Relaxed surfaces of SeSc2Y2O6H2 (R-3m)

Miller indices refer to the conventional cell with roughly a = 3.6 Å, c = 43.0 Å. A slab's termination, or an adsorbate's site, needn't be the most stable one. Unless it was free, the lattice is the bulk crystal's, which may come from another functional.

A (0001) slab (2 H, 6 O, 2 Sc, 1 Se and 2 Y atoms), relaxed in r2SCAN+rVV10:
13
Lattice="3.6215 0 0 -1.8108 3.1363 0 0 0 29.1758" pbc="T T F"
H 0 0 7.656
O 0 0 8.615
Y 0 2.091 9.921
O 1.811 1.045 10.563
O 0 2.091 12.204
Sc 1.811 1.045 12.698
Se 0 0 14.588
Sc 0 2.091 16.478
O 1.811 1.045 16.972
O 0 2.091 18.613
Y 1.811 1.045 19.255
O 0 0 20.561
H 0 0 21.52

A (0001) slab (4 H, 12 O, 4 Sc, 2 Se and 4 Y atoms), relaxed in r2SCAN+rVV10 with the first 14 atoms held:
26
Lattice="3.6215 0 0 -1.8108 3.1363 0 0 0 43.4705" pbc="T T F"
Se 0 0 14.588
Sc 0 2.091 16.474
O 1.811 1.045 16.964
O 0 2.091 18.605
Y 1.811 1.045 19.246
O 0 0 20.551
H 0 0 21.526
H 0 2.091 21.945
O 0 2.091 22.92
Y 1.811 1.045 24.225
O 0 0 24.865
O 1.811 1.045 26.506
Sc 0 0 26.996
Se 0 2.091 28.883
H 0 0 7.656
O 0 0 8.615
Y 0 2.091 9.921
O 1.811 1.045 10.563
O 0 2.091 12.204
Sc 1.811 1.045 12.698
Sc 1.811 1.045 30.773
O 0 0 31.267
O 1.811 1.045 32.907
Y 0 0 33.55
O 0 2.091 34.856
H 0 2.091 35.814
